Relaxed structures: amorphous In41Sn39Si20 oxide

A learned potential made each cell by melting and quenching, and DFT then relaxed it at 0 K.

A cell of the glass, with its volume free (In14O63Si7Sn14), relaxed in r2SCAN+rVV10:
98
Lattice="10.862 0 0 0 10.862 0 0 0 10.862" pbc="T T T"
O 0.31 3.529 0.055
O 6.256 0.606 0.294
O 3.171 5.016 0.589
O 4.712 2.659 0.86
In 7.33 9.623 0.927
O 0.366 0.453 1.003
O 8.22 2.375 0.952
Sn 1.137 5.199 0.951
In 4.502 6.697 0.976
O 3.856 10.857 1.105
Si 8.823 6.792 1.178
Si 5.019 1.157 1.259
O 10.121 5.863 1.346
In 10.388 2.313 1.531
O 5.88 8.286 1.525
O 8.795 8.311 1.751
O 1.915 8.942 2.029
O 2.396 1.853 2.116
O 7.659 6.044 2.079
O 8.535 10.794 2.256
O 1.917 6.416 2.439
O 0.905 3.932 2.526
Sn 1.854 10.834 2.486
O 5.663 1.101 2.786
Sn 7.673 1.679 2.766
O 4.805 6.268 3.039
Si 2.13 3.057 3.126
Si 1.381 7.82 3.082
O 9.416 2.592 3.353
Sn 6.245 7.612 3.42
O 10.678 7.865 3.352
O 3.425 3.961 3.509
In 8.412 4.954 3.634
Sn 9.428 9.429 3.575
O 6.98 3.41 3.674
O 0.205 10.764 3.849
O 7.444 9.106 4.087
O 4.886 8.96 4.174
O 2.855 0.012 4.259
In 5.095 3.192 4.38
In 3.246 5.971 4.401
O 1.503 2.48 4.493
O 2.145 7.802 4.553
O 7.815 0.859 4.692
O 7.287 6.424 4.728
In 5.977 10.626 4.783
O 9.509 4.358 5.269
Sn 1.399 0.698 5.531
O 5.12 1.527 5.549
Sn 8.856 2.363 5.497
O 9.554 8.812 5.536
In 3.522 8.971 5.72
In 0.59 3.824 5.805
O 2.089 5.176 5.924
O 4.45 6.832 6.052
O 5.158 4.255 6.247
O 10.6 1.775 6.26
In 8.061 7.464 6.308
O 1.827 9.881 6.553
In 0.295 8.463 6.762
O 5.302 9.884 6.765
O 2.431 1.838 6.895
O 7.815 2.848 7.036
Si 5.127 5.711 7.04
In 5.842 2.338 7.278
O 6.647 6.119 7.558
O 9.58 7.097 7.733
O 0.359 4.258 7.825
O 7.493 8.887 7.812
O 1.818 7.489 7.862
In 2.154 5.367 8.051
Si 6.262 9.934 8.089
O 10.333 9.782 8.23
O 6.753 0.63 8.343
O 4.228 5.489 8.403
Si 2.544 1.795 8.501
O 2.912 3.333 9.009
O 3.779 0.883 9.053
O 1.046 1.51 9.121
Sn 10.437 3.079 9.132
O 5.99 3.099 9.238
Sn 9.064 8.424 9.155
In 7.303 5.317 9.381
O 5.526 9.359 9.423
O 8.564 3.735 9.525
O 9.479 1.377 9.569
O 1.893 9.914 9.722
Sn 1.578 7.916 9.82
Sn 7.535 1.829 9.941
O 1.188 5.983 9.966
Sn 10.821 10.697 9.961
Sn 3.83 10.03 10.14
Sn 4.393 3.967 10.241
O 8.5 10.027 10.194
O 8.301 6.916 10.433
O 10.677 8.531 10.503
O 3.437 8.03 10.6
O 5.737 5.389 10.729

A cell of the glass, with its volume free (In16O66Si7Sn14), relaxed in r2SCAN+rVV10:
103
Lattice="10.9869 0 0 0 10.9869 0 0 0 10.9869" pbc="T T T"
O 9.382 7.304 0.155
In 1.391 7.465 0.153
In 3.994 3.844 0.251
In 8.936 5.278 0.343
O 0.227 1.296 0.445
Si 0.956 4.51 0.449
In 9.365 0.046 0.496
O 5.81 0.132 0.524
In 6.901 2.042 0.668
O 1.438 9.484 0.721
O 1.971 3.399 1.104
O 3.347 7.201 1.11
Si 4.231 0.428 1.18
O 7.811 3.803 1.305
O 0.649 5.827 1.36
O 4.52 2.014 1.651
O 10.247 9.574 1.876
O 8.501 1.337 1.973
O 2.157 0.4 2.084
O 4.333 4.738 2.183
In 9.052 7.841 2.177
Si 0.849 10.152 2.167
Sn 0.934 2.014 2.257
O 9.092 5.759 2.389
O 4.391 10.393 2.462
O 10.681 3.526 2.633
O 5.488 7.684 2.777
Sn 3.912 6.546 2.897
O 0.007 0.416 3.128
Sn 8.513 3.369 3.145
O 7.878 9.102 3.181
O 1.596 9.232 3.322
Sn 10.854 5.499 3.44
In 4.549 3.191 3.556
O 1.952 6.319 3.553
Sn 5.934 9.362 3.723
In 8.887 10.981 3.654
O 6.74 0.229 3.809
O 2.227 2.193 3.908
O 6.626 3.274 3.87
O 10.422 7.411 3.956
In 3.047 10.944 4.061
O 9.392 4.51 4.584
O 8.814 1.974 4.78
O 3.161 4.195 4.887
Sn 0.441 8.921 4.905
O 4.168 6.618 4.967
O 4.468 9.828 5.066
Si 1.822 3.161 5.222
O 0.805 4.549 5.243
In 6.735 1.641 5.314
O 4.645 1.961 5.281
O 9.725 9.823 5.313
Sn 2.326 5.974 5.507
O 6.603 8.034 5.518
O 1.633 10.544 5.602
O 0.512 2.134 5.782
O 1.399 7.702 6.1
Sn 9.804 3.272 6.222
In 8.255 8.842 6.422
Sn 5.417 6.723 6.51
O 6.923 10.766 6.496
O 2.466 2.889 6.791
O 8.43 4.602 6.917
O 5.159 4.696 7.123
In 4.959 10.078 7.12
Sn 1.699 0.772 7.175
Sn 4.498 2.669 7.243
O 4.309 8.114 7.436
O 3.741 0.758 7.485
O 6.448 2.192 7.529
O 2.485 5.811 7.489
O 9.276 1.79 7.587
O 9.242 7.192 7.624
Si 8.359 5.859 7.895
O 6.812 6.531 7.931
O 10.921 3.937 8.002
In 2.17 8.003 8.044
Sn 7.701 0.616 8.225
O 8.681 9.818 8.159
Sn 1.862 4.172 8.421
O 1.815 10.099 8.377
O 1.182 1.653 8.931
O 3.614 3.405 9.039
O 6.104 10.43 9.028
In 6.059 4.75 9.062
O 0.523 7.55 9.288
In 10.204 2.382 9.412
O 8.2 5.144 9.396
In 9.662 8.507 9.438
O 3.124 7.933 9.852
O 10.539 10.383 9.898
O 8.319 1.44 10.061
O 1.908 5.092 10.241
Sn 1.473 10.951 10.225
O 5.796 3.225 10.4
O 4.888 5.884 10.418
Si 6.326 9.853 10.55
O 3.367 0.35 10.788
O 10.547 3.956 10.817
Si 4.324 7.375 10.752
O 5.494 8.495 10.83
O 7.878 9.636 10.912

A cell of the glass, with its volume free (In14O63Si7Sn14), relaxed in r2SCAN+rVV10:
98
Lattice="10.8277 0 0 0 10.8277 0 0 0 10.8277" pbc="T T T"
O 6.248 6.856 0.035
Si 5.082 0.283 0.221
O 2.513 2.638 0.179
In 8.022 2.484 0.259
O 8.848 6.325 0.521
O 0.332 8.486 0.594
O 8.077 8.897 0.73
O 6.461 0.91 0.772
O 0.605 5.378 0.835
Si 9.811 5.083 0.986
In 4.482 6.802 1.158
O 2.638 7.644 1.248
Sn 2.135 9.648 1.17
O 3.86 0.209 1.353
O 4.594 3.135 1.723
Sn 7.312 7.169 1.735
O 1.129 0.474 1.84
In 7.937 10.701 1.806
O 8.771 1.84 2.111
O 5.682 8.436 2.125
In 2.935 1.895 2.31
O 9.211 4.644 2.393
O 5.776 5.653 2.435
O 2.899 9.513 3.207
O 8.496 7.263 3.255
O 9.287 10.123 3.287
O 6.481 0.122 3.389
Sn 0.05 0.536 3.519
Sn 5.018 4.068 3.459
Sn 8.708 3.197 3.616
O 6.719 2.802 3.732
O 2.764 4.195 3.712
Sn 5.065 9.217 3.823
O 4.448 2.105 4.003
O 10.512 2.437 4.033
O 1.555 7.395 4.13
O 1.895 1.414 4.212
Si 5.856 1.321 4.339
Si 1.953 8.886 4.439
O 4.539 7.394 4.548
Sn 8.673 8.58 4.668
O 0.578 9.781 4.675
In 2.857 6.038 4.894
O 6.689 8.777 5.097
O 4.846 10.764 5.084
Sn 1.49 3.278 5.208
O 8.732 4.212 5.262
O 4.942 4.825 5.342
O 2.824 9.277 5.748
In 2.981 0.586 5.892
O 6.354 1.581 5.941
O 1.234 5.153 5.873
O 7.367 6.324 6.016
O 9.889 7.702 6.002
O 8.799 10.115 6.061
Sn 5.538 6.986 6.292
O 3.057 2.63 6.394
Si 8.036 4.906 6.512
O 0.116 2.903 6.609
In 6.613 10.369 6.605
In 5.122 3.214 6.758
O 3.533 6.618 6.867
Sn 10.557 9.419 6.877
O 0.709 0.359 6.986
In 0.134 6.22 7.324
O 6.942 4.063 7.397
O 5.338 8.768 7.397
O 1.126 8.194 7.541
Si 10.811 1.697 7.61
O 9.117 5.224 7.72
O 3.518 0.116 7.823
In 3.079 8.908 7.916
O 9.258 1.369 7.992
O 5.626 6.324 8.346
O 4.238 3.754 8.602
O 7.233 10.534 8.601
Sn 3.677 5.701 8.666
O 9.779 9.744 8.842
Si 8.729 0.196 8.992
O 0.789 2.016 9.001
O 1.667 5.267 8.964
O 8.049 7.568 8.968
In 7.408 5.514 9.221
In 6.252 8.478 9.333
In 2.618 1.055 9.415
O 10.632 6.865 9.385
O 3.141 7.49 9.473
O 4.666 1.478 9.979
O 2.143 10.017 10.068
In 0.946 3.727 10.18
Sn 9.476 8.214 10.261
O 6.663 3.87 10.415
O 5.04 9.659 10.4
O 8.872 0.688 10.515
Sn 1.447 6.948 10.529
Sn 4.627 3.428 10.598
O 9.668 3.848 10.705
O 3.786 5.261 10.728

A cell of the glass, with its volume free (In14O63Si7Sn14), relaxed in r2SCAN+rVV10:
98
Lattice="10.7702 0 0 0 10.7702 0 0 0 10.7702" pbc="T T T"
O 8.285 7.882 0.079
O 4.582 7.866 0.216
O 0.12 6.696 0.307
O 1.793 9.175 0.434
In 1.92 0.582 0.633
In 9.37 1.433 0.726
Sn 10.602 8.652 0.779
O 4.205 4.542 0.908
Si 2.681 4.007 1.028
In 10.545 4.851 1.177
O 6.534 5.792 1.225
Sn 5.291 9.663 1.26
O 2.607 2.45 1.53
O 10.611 10.543 1.545
O 10.514 2.866 1.783
Sn 7.874 7.085 2.014
O 5.574 0.762 2.142
O 1.854 4.848 2.297
O 9.46 8.311 2.441
O 6.59 8.568 2.439
O 8.456 1.036 2.527
O 9.086 5.512 2.515
Sn 5.396 4.769 2.579
O 2.117 0.285 2.795
O 1.604 7.504 2.76
O 6.842 3.382 2.885
O 4.157 9.202 2.852
In 3.813 1.448 3.233
O 3.915 6.12 3.242
Si 2.272 6.138 3.286
In 9.503 10.213 3.447
In 0.531 2.507 3.573
Sn 2.335 9.204 3.639
Sn 6.873 1.428 3.699
O 4.288 3.481 3.675
O 6.583 6.107 3.758
In 5.257 7.774 4.059
In 8.097 4.546 4.211
O 0.465 9.316 4.488
O 1.634 5.532 4.714
O 7.813 10.6 4.655
O 5.165 0.965 4.837
O 2.19 2.323 4.816
O 10.55 1.052 4.913
O 3.292 7.954 4.952
O 7.848 2.609 5.124
O 10.315 3.793 5.103
In 3.148 4.109 5.247
O 2.826 10.391 5.315
O 8.762 5.896 5.645
O 5.897 8.835 5.801
O 9.205 8.681 5.893
Si 0.013 8.845 5.979
Sn 1.564 0.884 6.168
Sn 10.659 5.555 6.183
Sn 9.412 2.262 6.29
O 3.939 5.725 6.3
O 0.78 7.465 6.396
Sn 4.603 10.397 6.369
Sn 7.641 9.797 6.464
O 6.29 4.835 6.792
In 2.932 7.431 6.893
O 0.535 10.011 7.069
O 4.017 3.392 7.155
O 8.871 0.611 7.341
O 0.486 2.121 7.283
O 6.247 0.121 7.417
O 3.343 0.987 7.361
Si 4.817 4.851 7.39
In 7.692 6.086 7.568
O 8.865 3.521 7.765
O 1.071 5.025 7.77
O 9.68 6.428 7.942
O 3.805 9.106 7.857
O 8.254 9.103 8.333
Si 3.906 2.201 8.355
O 4.393 5.343 8.829
Sn 10.039 10.484 8.761
O 2.289 7.287 8.913
O 6.527 7.401 8.859
O 5.333 2.13 9.026
In 0.898 3.209 9.057
Sn 0.438 6.632 9.115
In 6.858 0.854 9.317
Si 8.47 3.78 9.335
O 2.751 2.414 9.426
O 7.425 4.986 9.406
O 10.664 8.731 9.487
Si 7.408 8.55 9.638
Sn 3.269 8.817 9.841
O 0.344 1.132 9.921
O 9.934 4.161 10.001
O 7.982 2.475 10.172
O 8.663 10.758 10.175
In 5.57 6.03 10.256
O 6.383 9.715 10.251
O 1.62 4.442 10.659
O 3.875 10.572 10.741

A cell of the glass, with its volume free (In14O63Si8Sn13), relaxed in r2SCAN+rVV10:
98
Lattice="10.781 0 0 0 10.781 0 0 0 10.781" pbc="T T T"
O 7.281 2.115 -0.001
O 4.427 2.236 0.08
Si 2.818 2.487 0.204
In 3.991 5.911 0.192
In 4.146 9.199 0.2
O 2.622 4.09 0.323
O 8.224 6.866 0.477
O 0.79 10.426 0.538
O 9.929 1.855 0.829
Sn 1.079 5.397 0.841
In 10.565 8.695 0.992
In 6.06 3.236 1.203
Sn 7.162 8.366 1.383
O 2.487 8.738 1.47
O 8.745 9.61 1.495
O 2.213 1.851 1.554
O 8.053 4.185 1.56
O 4.751 7.514 1.571
O 10.668 6.774 1.802
O 4.285 10.694 1.8
O 2.67 6.181 1.95
O 0.204 4.13 2.121
Sn 8.943 5.838 2.231
In 9.006 0.738 2.426
O 6.746 1.148 2.389
Si 3.287 7.617 2.408
In 1.91 10.636 2.376
Si 5.528 0.075 2.811
O 7.665 7.207 2.966
O 6.243 9.39 2.975
Sn 1.303 2.794 3.094
O 5.345 3.506 3.147
O 0.362 9.191 3.162
O 0.153 1.029 3.322
O 2.736 4.109 3.498
O 8.674 2.549 3.87
O 3.304 8.134 3.905
O 2.497 1.22 4.019
O 9.33 5.135 4.147
Si 4.164 4.102 4.16
O 8.793 10.202 4.243
O 5.197 0.644 4.284
In 6.651 2.316 4.251
O 4.789 5.574 4.537
Si 10.169 9.281 4.452
Si 9.574 3.593 4.713
In 7.295 8.766 4.705
O 0.32 3.092 4.898
O 9.508 7.901 4.984
Sn 1.218 0.87 5.465
O 4.211 3.187 5.508
O 6.907 6.932 5.577
O 0.3 9.872 5.731
In 3.491 8.591 5.846
Si 5.559 6.05 5.888
In 8.854 6.182 5.97
O 6.854 1.825 6.156
O 8.959 3.925 6.225
O 5.617 9.272 6.256
O 3.034 10.54 6.293
In 5.172 0.587 6.37
O 6.198 4.849 6.734
O 4.417 6.894 6.733
O 1.659 1.97 7.044
O 9.09 0.835 7.109
O 2.02 4.974 7.069
Sn 3.169 3.383 7.208
O 1.916 7.971 7.321
Sn 8.252 2.588 7.529
O 8.843 9.037 7.473
O 9.998 6.601 7.606
Sn 0.026 8.572 7.835
O 4.227 1.774 7.888
Si 8.477 10.489 8.106
Sn 2.846 6.387 8.214
O 6.819 10.618 8.217
In 2.63 0.381 8.314
O 6.519 2.873 8.468
In 5.932 8.598 8.467
O 0.738 10.368 8.499
O 4.13 4.718 8.599
O 7.072 6.836 8.614
Sn 6.19 4.879 8.765
O 9.765 2.496 9.016
O 8.197 4.597 9.085
O 4.304 10.327 9.256
Sn 9.033 6.446 9.435
O 4.251 7.505 9.374
In 5.769 1.21 9.545
O 9.023 10.616 9.612
O 10.359 7.971 9.75
O 1.915 1.808 9.787
Sn 10.702 0.86 9.976
O 2.039 6.389 10.086
O 10.205 5.026 10.49
O 6.243 9.168 10.617
Sn 8.952 3.36 10.679
O 5.766 4.944 10.778

A cell of the glass, with its volume free (In16O66Si7Sn14), relaxed in r2SCAN+rVV10:
103
Lattice="11.0413 0 0 0 11.0413 0 0 0 11.0413" pbc="T T T"
O 10.483 2.317 0.095
O 9.143 4.761 0.1
Si 3.757 6.511 0.311
O 4.857 7.704 0.326
O 4.993 10.907 0.34
O 7.855 1.381 0.402
O 4.472 5.007 0.382
O 7.31 9.54 0.91
O 9.78 10.268 0.862
O 8.376 7.157 1.069
O 5.772 3.098 1.228
In 10.958 4.182 1.243
O 2.971 6.479 1.712
In 10.507 1.022 1.762
Si 4.686 4.167 1.859
O 1.359 8.526 1.908
Sn 5.428 9.774 1.86
Sn 8.935 8.821 2.064
Sn 7.096 1.838 2.183
O 3.337 3.377 2.175
O 2.678 0.759 2.299
O 0.845 2.582 2.276
O 0.47 5.925 2.371
Si 1.63 7.054 2.51
Si 2.333 2.269 2.86
O 6.119 8.192 2.893
O 3.797 9.193 2.866
O 6.01 0.359 2.995
O 9.666 4.149 2.978
O 5.194 5.19 2.991
Sn 2.022 10.074 2.994
O 8.922 1.43 3.057
O 0.132 10.778 3.299
O 10.29 7.978 3.373
In 4.4 7.182 3.652
O 7.086 3.01 3.831
O 8.042 6.536 3.817
Sn 9.957 5.942 3.915
O 8.461 9.687 3.886
O 2.322 7.037 4.015
O 2.365 2.452 4.429
Sn 9.104 2.844 4.526
In 6.793 4.947 4.541
In 7.192 8.19 4.782
Sn 10.335 9.605 4.828
O 1.442 9.39 4.911
O 3.483 10.852 5.028
In 5.605 0.311 5.053
O 0.36 5.508 5.253
O 5.664 6.636 5.288
O 8.882 4.712 5.396
O 5.609 9.329 5.566
O 10.691 2.523 5.777
O 4.936 2.053 6.009
Si 2.642 9.823 5.971
In 1.411 7.085 6.053
O 10.46 7.991 6.069
In 2.868 1.641 6.174
O 3.542 5.24 6.22
O 8.216 2.244 6.369
O 3.094 8.345 6.52
O 10.094 10.669 6.479
O 6.378 4.336 6.598
In 10.437 4.521 6.844
O 6.734 0.275 6.884
O 7.644 8.196 6.863
Sn 5.275 5.858 7.134
O 2.099 10.813 7.13
Sn 9.843 1.408 7.346
Sn 6.445 2.291 7.411
Si 2.888 4.506 7.515
Sn 6.225 9.49 7.52
O 2.255 3.02 7.593
O 1.613 5.482 7.766
In 9.357 7.907 7.923
O 10.209 6.056 8.255
O 10.164 3.234 8.445
O 5.29 7.438 8.352
O 1.181 8.011 8.366
O 4.486 10.008 8.382
O 4.147 4.661 8.579
O 0.312 0.979 8.658
O 5.056 1.59 8.817
In 3.295 8.359 8.757
In 0.675 10.046 8.753
O 8.529 1.075 8.929
O 6.842 3.444 9.144
O 9.761 9.475 9.251
O 7.035 9.583 9.37
Sn 0.806 6.268 9.467
In 1.051 2.63 9.626
O 8.119 6.772 9.614
Sn 3.865 0.296 9.839
In 8.684 2.962 10.038
O 2.393 9.981 9.985
In 4.889 3.262 10.052
O 2.784 6.761 10.092
Sn 8.438 10.678 10.341
O 2.994 2.075 10.351
O 1.092 4.55 10.508
In 6.678 7.894 10.512
O 10.608 6.987 10.835
Si 9.111 6.363 10.869
